Relaxed point defects in SnGe8 (P-3)

Each is one defect in a periodic cell, named by the atoms that it adds and removes. Nearby atoms may have rearranged, and its site needn't be the most stable one. Unless it was free, the lattice is the bulk crystal's, which may come from another functional.

One Sn vacancy (Ge48Sn5, charge +2), relaxed in r2SCAN+rVV10:
53
Lattice="-10.5729 -6.1043 0 0 -12.2086 0 -7.0486 0 9.971" pbc="T T T"
Ge -7.106 -12.201 1.232
Sn -7.045 -8.155 1.213
Ge -10.544 -6.08 1.237
Ge -3.531 -6.127 1.246
Sn -3.539 -2.011 1.24
Ge -10.567 -10.176 1.375
Ge -3.502 -10.12 1.354
Ge -7.078 -4.092 1.356
Ge -11.746 -16.332 2.123
Ge -8.158 -14.255 2.128
Ge -8.273 -6.046 2.136
Ge -4.766 -12.11 2.178
Ge -11.876 -12.018 2.221
Ge -8.264 -10.253 2.152
Ge -11.675 -8.102 2.152
Ge -4.623 -8.125 2.158
Ge -4.734 -4.134 2.158
Ge -11.718 -16.271 4.569
Ge -8.232 -14.25 4.57
Ge -11.726 -12.249 4.628
Ge -4.706 -12.189 4.618
Ge -8.222 -10.191 4.596
Ge -11.74 -8.141 4.589
Ge -4.682 -8.136 4.602
Ge -8.232 -6.1 4.588
Ge -4.701 -4.077 4.595
Ge -12.926 -14.25 5.4
Ge -9.37 -12.219 5.399
Ge -12.934 -10.175 5.361
Ge -5.898 -10.142 5.402
Ge -9.391 -8.128 5.368
Ge -12.908 -6.104 5.362
Ge -5.878 -6.118 5.371
Ge -9.396 -4.077 5.394
Ge -5.876 -2.017 5.375
Ge -12.869 -14.153 7.84
Ge -9.326 -12.304 7.842
Ge -13.018 -10.198 7.816
Ge -12.831 -6.207 7.818
Ge -9.496 -4.078 7.834
Ge -5.827 -1.968 7.83
Ge -5.924 -10.261 7.882
Ge -9.387 -8.052 7.851
Ge -5.785 -6.171 7.855
Ge -7.028 -8.167 8.345
Ge -10.566 -14.236 8.601
Ge -14.085 -8.137 8.569
Sn -14.047 -16.292 8.734
Ge -14.08 -12.217 8.714
Ge -7.055 -12.249 8.728
Sn -10.579 -10.195 8.726
Ge -10.568 -6.09 8.72
Sn -7.061 -4.07 8.74

One Sn vacancy (Ge48Sn5, charge -2), loosely relaxed in r2SCAN+rVV10:
53
Lattice="-10.5729 -6.1043 0 0 -12.2086 0 -7.0486 0 9.971" pbc="T T T"
Ge -7.13 -12.212 1.223
Sn -7.037 -8.136 1.226
Sn -3.523 -2.045 1.237
Ge -3.472 -10.113 1.342
Ge -10.596 -6.067 1.254
Ge -3.395 -6.137 1.255
Ge -10.632 -10.287 1.407
Ge -7.092 -4.029 1.372
Ge -11.467 -12.645 1.895
Ge -11.628 -16.161 2.047
Ge -8.318 -14.238 2.139
Ge -4.749 -12.122 2.137
Ge -8.287 -10.251 2.129
Ge -11.626 -8.164 2.12
Ge -4.585 -8.108 2.14
Ge -8.283 -6.021 2.12
Ge -4.71 -4.206 2.115
Ge -11.724 -12.225 4.408
Ge -11.737 -16.254 4.522
Ge -8.22 -14.227 4.592
Ge -4.717 -12.162 4.593
Ge -8.221 -10.181 4.591
Ge -11.744 -8.143 4.57
Ge -4.684 -8.126 4.599
Ge -8.234 -6.093 4.582
Ge -4.69 -4.095 4.571
Ge -12.904 -10.222 5.332
Ge -12.907 -6.09 5.345
Ge -12.9 -14.199 5.371
Ge -9.417 -12.209 5.388
Ge -5.898 -10.141 5.45
Ge -9.403 -8.12 5.403
Ge -5.879 -6.11 5.421
Ge -9.414 -4.063 5.405
Ge -5.858 -2.019 5.366
Ge -12.893 -14.147 7.828
Ge -9.327 -12.282 7.839
Ge -13.038 -10.188 7.799
Ge -12.864 -6.156 7.818
Ge -5.852 -1.931 7.834
Ge -6.071 -10.036 7.917
Ge -9.268 -8.029 7.86
Ge -5.891 -6.293 7.888
Ge -9.488 -4.097 7.861
Ge -10.573 -14.236 8.589
Ge -14.098 -8.12 8.571
Sn -14.155 -16.264 8.724
Ge -14.15 -12.206 8.685
Ge -7.032 -12.172 8.718
Sn -10.58 -10.135 8.693
Ge -10.588 -6.136 8.723
Sn -7.02 -4.083 8.757
Ge -7.123 -8.085 9.117

One Sn vacancy (Ge48Sn5, charge -4), loosely relaxed in r2SCAN+rVV10:
53
Lattice="-10.5729 -6.1043 0 0 -12.2086 0 -7.0486 0 9.971" pbc="T T T"
Sn -7.069 -8.102 1.212
Ge -7.081 -12.265 1.272
Ge -3.387 -6.145 1.279
Ge -10.643 -6.006 1.285
Sn -3.517 -2.057 1.292
Ge -10.608 -10.328 1.416
Ge -3.473 -10.179 1.405
Ge -7.118 -3.958 1.413
Ge -11.643 -15.961 1.915
Ge -8.567 -14.166 1.939
Ge -11.492 -12.66 1.888
Ge -8.264 -10.257 2.105
Ge -11.596 -8.167 2.117
Ge -4.61 -8.121 2.108
Ge -8.316 -5.976 2.105
Ge -4.756 -4.223 2.118
Ge -4.773 -12.118 2.154
Ge -11.741 -16.265 4.432
Ge -8.215 -14.23 4.442
Ge -11.712 -12.259 4.417
Ge -4.714 -12.179 4.616
Ge -8.214 -10.18 4.581
Ge -11.725 -8.148 4.581
Ge -4.69 -8.125 4.582
Ge -8.234 -6.093 4.581
Ge -4.683 -4.094 4.581
Ge -12.888 -10.236 5.323
Ge -12.892 -6.083 5.341
Ge -12.899 -14.233 5.367
Ge -9.387 -12.237 5.371
Ge -9.383 -8.128 5.445
Ge -5.874 -6.116 5.445
Ge -9.42 -4.034 5.355
Ge -5.892 -2.026 5.356
Ge -5.892 -10.141 5.465
Ge -12.881 -14.15 7.833
Ge -9.328 -12.287 7.836
Ge -13.012 -10.192 7.782
Ge -12.859 -6.155 7.802
Ge -9.485 -4.096 7.835
Ge -5.856 -1.936 7.815
Ge -6.056 -10.042 7.948
Ge -9.229 -8.048 7.929
Ge -5.856 -6.312 7.925
Ge -14.093 -8.127 8.548
Ge -10.561 -14.244 8.625
Ge -14.111 -12.195 8.72
Ge -7.035 -12.187 8.737
Sn -10.576 -10.149 8.744
Ge -10.58 -6.137 8.733
Sn -14.13 -16.273 8.756
Sn -7.018 -4.095 8.757
Ge -7.061 -8.1 9.26

One Sn vacancy (Ge48Sn5, charge -3, atomic moments summing to 0.6 μB), loosely relaxed in r2SCAN+rVV10:
53
Lattice="-10.5729 -6.1043 0 0 -12.2086 0 -7.0486 0 9.971" pbc="T T T"
Ge -7.109 -12.236 1.245
Sn -7.052 -8.125 1.234
Ge -3.391 -6.136 1.267
Ge -10.616 -6.034 1.276
Sn -3.518 -2.05 1.26
Ge -10.623 -10.305 1.413
Ge -3.464 -10.139 1.372
Ge -7.094 -4.004 1.394
Ge -11.495 -12.637 1.893
Ge -11.622 -16.063 2.014
Ge -8.438 -14.223 2.048
Ge -4.761 -12.117 2.134
Ge -8.284 -10.257 2.118
Ge -11.612 -8.162 2.112
Ge -4.594 -8.11 2.125
Ge -8.299 -6 2.115
Ge -4.73 -4.213 2.107
Ge -11.728 -12.232 4.411
Ge -11.746 -16.267 4.498
Ge -8.219 -14.234 4.525
Ge -4.715 -12.177 4.594
Ge -8.221 -10.187 4.586
Ge -11.736 -8.148 4.569
Ge -4.683 -8.13 4.591
Ge -8.235 -6.091 4.583
Ge -4.688 -4.091 4.566
Ge -12.903 -10.224 5.332
Ge -12.904 -6.095 5.35
Ge -12.897 -14.21 5.375
Ge -9.411 -12.227 5.378
Ge -5.894 -10.149 5.447
Ge -9.396 -8.124 5.417
Ge -5.873 -6.111 5.419
Ge -9.421 -4.052 5.387
Ge -5.878 -2.023 5.363
Ge -12.892 -14.148 7.835
Ge -9.322 -12.284 7.837
Ge -13.025 -10.184 7.798
Ge -12.863 -6.161 7.815
Ge -5.852 -1.931 7.828
Ge -6.059 -10.044 7.917
Ge -9.247 -8.035 7.883
Ge -5.871 -6.294 7.888
Ge -9.487 -4.098 7.852
Ge -10.567 -14.238 8.604
Ge -14.098 -8.122 8.578
Sn -14.145 -16.273 8.742
Ge -14.134 -12.196 8.703
Ge -7.029 -12.176 8.734
Sn -10.571 -10.138 8.718
Ge -10.584 -6.14 8.729
Sn -7.017 -4.089 8.76
Ge -7.082 -8.087 9.148

One Ge vacancy (Ge47Sn6, charge +2), loosely relaxed in r2SCAN+rVV10:
53
Lattice="-10.5729 -6.1043 0 0 -12.2086 0 -7.0486 0 9.971" pbc="T T T"
Sn -10.562 -14.251 1.236
Ge -7.024 -12.211 1.232
Sn -7.125 -7.983 1.237
Ge -10.708 -6.151 1.171
Ge -3.476 -6.113 1.226
Sn -3.546 -2.032 1.181
Ge -3.561 -10.173 1.314
Ge -10.578 -10.223 1.353
Ge -7.077 -4.238 1.446
Ge -11.79 -16.363 2.143
Ge -8.125 -14.286 2.148
Ge -4.748 -12.128 2.134
Ge -8.261 -10.227 2.125
Ge -4.628 -8.094 2.127
Ge -11.796 -12.153 2.166
Ge -11.635 -8.206 2.168
Ge -4.708 -4.223 2.16
Ge -11.765 -16.288 4.579
Ge -8.196 -14.218 4.578
Ge -11.758 -12.204 4.619
Ge -4.694 -12.2 4.581
Ge -8.198 -10.195 4.567
Ge -11.749 -8.136 4.603
Ge -4.677 -8.147 4.577
Ge -4.66 -4.063 4.596
Ge -8.186 -6.065 4.78
Ge -9.395 -12.195 5.346
Ge -9.391 -8.147 5.326
Ge -9.433 -4.004 5.335
Ge -12.935 -14.23 5.391
Ge -12.923 -10.159 5.427
Ge -5.871 -10.172 5.377
Ge -12.913 -6.105 5.373
Ge -5.799 -6.102 5.396
Ge -5.863 -2.016 5.361
Ge -9.356 -12.29 7.792
Ge -5.972 -10.181 7.818
Ge -9.323 -8.005 7.808
Ge -12.854 -6.17 7.811
Ge -9.473 -4.108 7.804
Ge -5.842 -1.941 7.802
Ge -12.886 -14.17 7.853
Ge -13.03 -10.162 7.886
Ge -5.794 -6.194 7.869
Ge -10.559 -14.247 8.546
Ge -14.121 -8.072 8.592
Ge -7.034 -8.138 8.592
Ge -14.08 -12.21 8.725
Ge -7.068 -12.208 8.66
Sn -10.564 -10.152 8.683
Ge -10.579 -6.1 8.697
Sn -7.039 -4.065 8.718
Sn -14.116 -16.303 8.778

One Ge vacancy (Ge47Sn6, charge -2), loosely relaxed in r2SCAN+rVV10:
53
Lattice="-10.5729 -6.1043 0 0 -12.2086 0 -7.0486 0 9.971" pbc="T T T"
Ge -7.032 -12.144 1.231
Ge -10.317 -6.218 1.19
Ge -3.565 -6.122 1.244
Sn -3.553 -2.066 1.205
Sn -10.539 -14.251 1.26
Ge -10.608 -10.227 1.393
Ge -3.504 -10.143 1.359
Sn -7.43 -7.729 1.5
Ge -7.322 -4.343 1.675
Ge -11.673 -16.466 2.097
Ge -8.049 -14.218 2.103
Ge -4.727 -12.103 2.108
Ge -8.259 -10.191 2.115
Ge -11.631 -8.133 2.136
Ge -4.739 -8.108 2.101
Ge -4.836 -4.2 2.125
Ge -11.85 -12.168 2.169
Ge -8.03 -6.083 4.111
Ge -11.693 -16.317 4.557
Ge -8.209 -14.234 4.555
Ge -11.762 -12.204 4.629
Ge -4.696 -12.193 4.572
Ge -8.234 -10.175 4.574
Ge -11.682 -8.109 4.597
Ge -4.664 -8.127 4.564
Ge -4.634 -4.075 4.575
Ge -9.307 -8.011 5.282
Ge -9.314 -4.161 5.257
Ge -12.911 -14.273 5.39
Ge -9.387 -12.216 5.369
Ge -5.879 -10.159 5.378
Ge -12.889 -10.125 5.43
Ge -12.909 -6.099 5.41
Ge -5.834 -6.088 5.362
Ge -5.86 -2.033 5.358
Ge -9.461 -4.123 7.742
Ge -9.393 -12.31 7.807
Ge -5.977 -10.208 7.838
Ge -9.33 -8.022 7.763
Ge -5.794 -6.187 7.818
Ge -5.828 -1.934 7.808
Ge -12.922 -14.228 7.872
Ge -13.042 -10.114 7.898
Ge -12.891 -6.183 7.88
Ge -10.581 -14.295 8.551
Ge -7.036 -8.133 8.604
Ge -14.075 -12.201 8.702
Ge -7.108 -12.236 8.682
Sn -10.562 -10.143 8.71
Ge -10.574 -6.109 8.7
Sn -7.042 -4.07 8.736
Ge -14.148 -8.081 8.78
Sn -14.154 -16.325 8.942

One Ge vacancy (Ge47Sn6, charge -4), loosely relaxed in r2SCAN+rVV10:
53
Lattice="-10.5729 -6.1043 0 0 -12.2086 0 -7.0486 0 9.971" pbc="T T T"
Sn -3.523 -2.045 1.234
Sn -10.524 -14.293 1.269
Ge -7.074 -12.168 1.273
Ge -10.205 -6.151 1.327
Ge -3.52 -6.129 1.264
Ge -10.574 -10.185 1.4
Ge -3.517 -10.126 1.388
Sn -7.36 -7.621 1.45
Ge -7.221 -4.5 1.637
Ge -11.735 -16.478 2.088
Ge -8.022 -14.34 2.077
Ge -11.792 -12.169 2.137
Ge -4.761 -12.097 2.1
Ge -8.226 -10.127 2.083
Ge -11.622 -8.077 2.112
Ge -4.745 -8.111 2.075
Ge -4.79 -4.18 2.101
Ge -8.16 -6.095 4.076
Ge -8.227 -14.263 4.54
Ge -11.71 -16.298 4.552
Ge -11.756 -12.213 4.599
Ge -4.708 -12.194 4.568
Ge -8.242 -10.158 4.554
Ge -11.712 -8.136 4.582
Ge -4.683 -8.113 4.55
Ge -4.667 -4.096 4.568
Ge -9.351 -8.026 5.315
Ge -5.925 -6.092 5.333
Ge -9.338 -4.172 5.301
Ge -12.921 -14.268 5.392
Ge -9.374 -12.222 5.358
Ge -12.915 -10.163 5.406
Ge -5.889 -10.155 5.375
Ge -12.911 -6.104 5.392
Ge -5.879 -2.033 5.368
Ge -9.352 -12.3 7.805
Ge -5.965 -10.215 7.848
Ge -9.352 -8.047 7.784
Ge -5.802 -6.187 7.802
Ge -9.482 -4.096 7.771
Ge -5.823 -1.915 7.827
Ge -12.916 -14.191 7.859
Ge -13.049 -10.124 7.866
Ge -12.889 -6.176 7.857
Ge -10.578 -14.262 8.576
Ge -7.04 -8.138 8.606
Ge -14.092 -12.195 8.726
Sn -10.579 -10.17 8.735
Ge -10.572 -6.113 8.712
Sn -7.042 -4.065 8.738
Ge -7.094 -12.223 8.78
Ge -14.115 -8.097 8.752
Sn -14.12 -16.3 8.925

One Ge vacancy (Ge47Sn6, charge -1, atomic moments summing to 0.6 μB), loosely relaxed in r2SCAN+rVV10:
53
Lattice="-10.5729 -6.1043 0 0 -12.2086 0 -7.0486 0 9.971" pbc="T T T"
Ge -7.04 -12.164 1.226
Ge -10.389 -6.139 1.199
Ge -3.54 -6.109 1.237
Sn -3.543 -2.062 1.188
Sn -10.567 -14.24 1.26
Ge -3.544 -10.154 1.339
Ge -10.594 -10.199 1.375
Sn -7.353 -7.729 1.554
Ge -7.278 -4.329 1.564
Ge -11.744 -16.426 2.108
Ge -8.086 -14.242 2.114
Ge -4.744 -12.121 2.112
Ge -8.259 -10.194 2.133
Ge -11.621 -8.122 2.145
Ge -4.704 -8.098 2.119
Ge -4.817 -4.207 2.134
Ge -11.838 -12.135 2.177
Ge -8.041 -6.19 4.146
Ge -11.705 -16.321 4.561
Ge -8.201 -14.257 4.562
Ge -11.765 -12.194 4.634
Ge -4.698 -12.204 4.574
Ge -8.231 -10.199 4.585
Ge -11.697 -8.121 4.602
Ge -4.646 -8.138 4.575
Ge -4.654 -4.086 4.585
Ge -9.32 -4.18 5.217
Ge -9.331 -8.063 5.313
Ge -12.899 -14.263 5.389
Ge -9.395 -12.229 5.363
Ge -5.875 -10.166 5.374
Ge -12.913 -6.107 5.407
Ge -5.835 -6.112 5.366
Ge -5.859 -2.034 5.375
Ge -12.916 -10.122 5.452
Ge -9.447 -4.143 7.711
Ge -9.375 -12.311 7.803
Ge -5.971 -10.194 7.828
Ge -9.332 -8.03 7.782
Ge -5.799 -6.193 7.818
Ge -5.828 -1.925 7.827
Ge -12.891 -14.194 7.856
Ge -13.055 -10.103 7.931
Ge -12.879 -6.173 7.871
Ge -10.554 -14.298 8.532
Ge -7.037 -8.133 8.609
Ge -14.083 -12.197 8.704
Ge -7.097 -12.213 8.684
Sn -10.569 -10.15 8.701
Ge -10.569 -6.107 8.695
Sn -7.038 -4.068 8.724
Ge -14.152 -8.036 8.803
Sn -14.129 -16.289 8.869

One Ge vacancy (Ge47Sn6, charge -3, atomic moments summing to 0.6 μB), loosely relaxed in r2SCAN+rVV10:
53
Lattice="-10.5729 -6.1043 0 0 -12.2086 0 -7.0486 0 9.971" pbc="T T T"
Ge -10.274 -6.187 1.249
Sn -3.545 -2.061 1.222
Sn -10.529 -14.265 1.263
Ge -7.047 -12.153 1.253
Ge -3.548 -6.128 1.254
Ge -10.591 -10.208 1.395
Ge -3.505 -10.134 1.376
Sn -7.403 -7.672 1.472
Ge -7.288 -4.414 1.652
Ge -11.699 -16.465 2.094
Ge -8.034 -14.273 2.091
Ge -4.739 -12.1 2.108
Ge -8.242 -10.161 2.095
Ge -11.631 -8.111 2.124
Ge -4.745 -8.115 2.086
Ge -4.824 -4.197 2.116
Ge -11.826 -12.167 2.153
Ge -8.091 -6.083 4.097
Ge -8.216 -14.246 4.549
Ge -11.696 -16.307 4.557
Ge -11.757 -12.208 4.614
Ge -4.699 -12.192 4.573
Ge -8.237 -10.165 4.561
Ge -11.689 -8.118 4.59
Ge -4.673 -8.118 4.556
Ge -4.647 -4.087 4.573
Ge -9.322 -8.016 5.302
Ge -9.322 -4.164 5.288
Ge -12.916 -14.271 5.387
Ge -9.379 -12.217 5.361
Ge -5.883 -10.156 5.376
Ge -12.895 -10.141 5.414
Ge -12.907 -6.101 5.402
Ge -5.879 -6.088 5.353
Ge -5.866 -2.033 5.361
Ge -9.376 -12.306 7.805
Ge -5.975 -10.212 7.842
Ge -9.342 -8.034 7.777
Ge -5.794 -6.188 7.814
Ge -9.475 -4.109 7.762
Ge -5.823 -1.929 7.815
Ge -12.92 -14.212 7.863
Ge -13.043 -10.121 7.878
Ge -12.894 -6.182 7.869
Ge -10.583 -14.28 8.566
Ge -7.038 -8.135 8.604
Ge -14.079 -12.199 8.716
Ge -7.102 -12.234 8.723
Sn -10.57 -10.157 8.725
Ge -10.577 -6.112 8.707
Sn -7.043 -4.069 8.736
Ge -14.13 -8.096 8.766
Sn -14.14 -16.313 8.929

One interstitial Sn atom (Ge48Sn7, charge +2), loosely relaxed in r2SCAN+rVV10:
55
Lattice="-10.5729 -6.1043 0 0 -12.2086 0 -7.0486 0 9.971" pbc="T T T"
Sn -7.022 -8.18 0.933
Sn -10.594 -14.208 1.201
Ge -7.046 -12.164 1.235
Ge -10.741 -6.08 1.158
Ge -3.544 -6.038 1.217
Sn -3.551 -1.977 1.25
Ge -10.624 -10.128 1.335
Ge -6.977 -3.903 1.288
Ge -3.562 -10.16 1.361
Ge -11.828 -16.312 2.093
Ge -8.159 -14.162 2.098
Ge -11.828 -12.096 2.071
Ge -4.787 -12.084 2.149
Ge -8.305 -10.253 2.093
Ge -11.695 -8.103 2.117
Ge -4.59 -8.093 2.101
Sn -8.342 -5.916 2.089
Ge -4.725 -4.104 2.12
Ge -7.053 -8.13 3.649
Ge -11.755 -16.265 4.532
Ge -8.227 -14.216 4.535
Ge -11.775 -12.168 4.504
Ge -4.708 -12.194 4.577
Ge -8.27 -10.235 4.631
Ge -11.769 -8.104 4.552
Ge -4.621 -8.111 4.638
Ge -4.701 -4.03 4.555
Ge -8.288 -5.982 4.753
Ge -12.936 -10.155 5.325
Ge -12.917 -6.067 5.334
Ge -5.908 -1.996 5.338
Ge -12.829 -14.191 5.364
Ge -9.477 -12.272 5.359
Ge -5.862 -10.205 5.436
Ge -9.463 -8.101 5.441
Ge -5.853 -6.036 5.437
Ge -9.476 -3.945 5.439
Ge -12.892 -14.101 7.806
Ge -9.385 -12.26 7.799
Ge -13.015 -10.194 7.76
Ge -12.869 -6.122 7.768
Ge -5.898 -1.907 7.771
Ge -6.011 -10.141 7.87
Ge -9.384 -8.014 7.878
Ge -5.815 -6.153 7.869
Ge -9.541 -4.013 7.878
Ge -14.114 -8.113 8.323
Ge -10.606 -14.182 8.628
Ge -7.07 -8.087 8.583
Sn -14.109 -16.225 8.675
Ge -14.107 -12.171 8.707
Ge -7.109 -12.183 8.658
Sn -10.602 -10.145 8.726
Ge -10.611 -6.065 8.699
Sn -7.071 -4.032 8.708

One interstitial Sn atom (Ge48Sn7, charge -2), loosely relaxed in r2SCAN+rVV10:
55
Lattice="-10.5729 -6.1043 0 0 -12.2086 0 -7.0486 0 9.971" pbc="T T T"
Ge -3.572 -6.016 1.236
Sn -3.5 -2.04 1.151
Ge -7.058 -12.193 1.306
Sn -7.062 -8.088 1.345
Ge -10.552 -5.953 1.287
Ge -3.509 -10.141 1.42
Ge -10.608 -10.048 1.374
Ge -7.138 -3.985 1.406
Sn -10.788 -13.856 1.637
Ge -4.734 -12.14 2.052
Ge -8.305 -10.239 2.148
Ge -4.577 -8.063 2.139
Ge -11.679 -7.99 2.131
Ge -4.788 -4.076 2.124
Ge -8.297 -5.955 2.22
Ge -11.807 -16.246 2.295
Ge -8.206 -14.136 2.269
Ge -12.026 -11.733 2.381
Ge -4.629 -12.295 4.465
Ge -8.238 -10.164 4.576
Ge -11.744 -8.15 4.577
Ge -4.647 -8.093 4.567
Ge -4.649 -4.068 4.571
Ge -11.738 -16.31 4.705
Ge -8.157 -14.253 4.686
Ge -8.179 -6.13 4.656
Ge -11.775 -12.126 4.773
Ge -5.824 -10.216 5.095
Ge -12.914 -14.217 5.427
Ge -9.365 -12.199 5.405
Ge -9.444 -8.124 5.409
Ge -12.913 -6.147 5.409
Ge -5.795 -6.058 5.418
Ge -9.374 -4.092 5.397
Ge -5.802 -2.038 5.396
Ge -12.957 -10.091 5.531
Ge -6.905 -8.383 7.286
Ge -5.608 -10.804 7.42
Ge -9.312 -12.319 7.827
Ge -9.463 -4.126 7.813
Ge -5.772 -2.098 7.836
Ge -12.857 -14.137 7.852
Ge -9.284 -8.1 7.851
Ge -12.781 -6.3 7.852
Ge -5.745 -6.302 7.864
Ge -12.99 -10.185 7.971
Ge -10.536 -14.277 8.534
Sn -13.945 -16.347 8.74
Ge -7.024 -12.381 8.712
Ge -14.082 -8.156 8.718
Ge -10.505 -6.141 8.722
Ge -14.078 -12.21 8.793
Sn -10.521 -10.182 8.785
Sn -7.038 -4.197 8.752
Sn -16.861 -15.56 9.732

One interstitial Sn atom (Ge48Sn7, charge -4), relaxed in r2SCAN+rVV10:
55
Lattice="-10.5729 -6.1043 0 0 -12.2086 0 -7.0486 0 9.971" pbc="T T T"
Sn -3.544 -2.157 0.936
Ge -3.583 -6.22 1.115
Sn -7.003 -8.139 1.248
Ge -10.636 -6.006 1.222
Ge -6.953 -12.245 1.337
Ge -3.369 -10.299 1.331
Ge -7.207 -4.068 1.291
Sn -10.736 -13.838 1.377
Ge -10.612 -10.051 1.396
Ge -4.5 -8.313 2.016
Ge -8.389 -6.036 2.019
Ge -11.67 -16.206 2.132
Ge -8.21 -14.216 2.096
Ge -4.621 -12.234 2.052
Ge -8.256 -10.278 2.067
Ge -11.715 -7.979 2.071
Ge -5.257 -4.95 2.342
Ge -1.781 -5.251 2.467
Sn -3.652 -3.278 3.483
Ge -8.132 -14.296 4.536
Ge -4.627 -12.33 4.518
Ge -8.128 -10.176 4.49
Ge -4.648 -8.219 4.457
Ge -8.256 -6.125 4.456
Ge -5.825 -6.049 4.472
Ge -11.717 -16.285 4.575
Ge -11.68 -8.144 4.602
Ge -11.687 -12.206 4.662
Ge -9.276 -12.225 5.239
Ge -5.809 -10.243 5.316
Ge -9.318 -8.141 5.322
Ge -9.365 -4.092 5.325
Ge -12.913 -14.232 5.367
Ge -12.874 -6.122 5.362
Ge -5.819 -2.135 5.429
Ge -12.776 -10.24 5.669
Ge -4.825 -4.447 6.02
Ge -9.244 -12.199 7.653
Ge -5.692 -6.226 7.719
Ge -12.845 -14.06 7.802
Ge -5.952 -10.114 7.777
Ge -9.212 -8.019 7.78
Ge -12.836 -6.179 7.804
Ge -9.407 -4.069 7.761
Ge -5.881 -1.893 7.887
Ge -12.96 -10.152 8.088
Ge -10.473 -14.151 8.335
Ge -14.121 -8.081 8.628
Ge -10.525 -6.101 8.613
Sn -14.056 -16.229 8.669
Ge -7.037 -12.122 8.712
Sn -10.437 -10.127 8.72
Ge -6.97 -8.093 8.721
Sn -6.973 -4.136 8.763
Ge -14.09 -12.194 8.857

One interstitial Sn atom (Ge48Sn7, charge -3, atomic moments summing to 0.6 μB), loosely relaxed in r2SCAN+rVV10:
55
Lattice="-10.5729 -6.1043 0 0 -12.2086 0 -7.0486 0 9.971" pbc="T T T"
Ge -3.576 -6.238 1.081
Sn -3.43 -1.922 1.083
Sn -7.017 -8.125 1.24
Ge -10.618 -5.962 1.214
Sn -10.711 -13.809 1.314
Ge -6.949 -12.211 1.336
Ge -3.378 -10.265 1.315
Ge -7.227 -4.024 1.262
Ge -10.597 -10.038 1.412
Ge -4.51 -8.301 2.008
Ge -8.38 -6.005 1.998
Ge -11.683 -16.173 2.122
Ge -8.19 -14.176 2.105
Ge -4.664 -12.122 2.141
Ge -8.25 -10.264 2.096
Ge -11.618 -7.938 2.128
Ge -5.304 -5.008 2.275
Ge -1.78 -5.26 2.443
Sn -3.701 -3.376 3.397
Ge -8.288 -6.116 4.437
Ge -5.861 -6.087 4.416
Ge -8.107 -14.302 4.541
Ge -8.154 -10.196 4.52
Ge -4.648 -8.231 4.454
Ge -11.718 -16.276 4.578
Ge -4.635 -12.303 4.588
Ge -11.682 -12.232 4.625
Ge -11.675 -8.156 4.639
Ge -9.285 -12.257 5.287
Ge -5.833 -10.23 5.326
Ge -9.313 -8.138 5.315
Ge -9.367 -4.077 5.339
Ge -12.919 -14.23 5.378
Ge -12.864 -6.115 5.365
Ge -5.769 -2.193 5.388
Ge -12.815 -10.252 5.607
Ge -4.854 -4.561 5.993
Ge -9.301 -12.305 7.718
Ge -12.883 -14.091 7.824
Ge -5.98 -10.159 7.769
Ge -9.195 -8.042 7.758
Ge -12.828 -6.176 7.799
Ge -5.656 -6.146 7.786
Ge -9.415 -4.108 7.785
Ge -5.852 -1.903 7.853
Ge -12.917 -10.116 8.033
Ge -10.539 -14.261 8.464
Ge -14.101 -8.077 8.618
Ge -6.936 -8.089 8.646
Ge -10.519 -6.149 8.593
Sn -14.094 -16.258 8.652
Ge -7.066 -12.169 8.705
Sn -10.412 -10.154 8.7
Sn -6.987 -4.089 8.784
Ge -14.03 -12.154 8.852
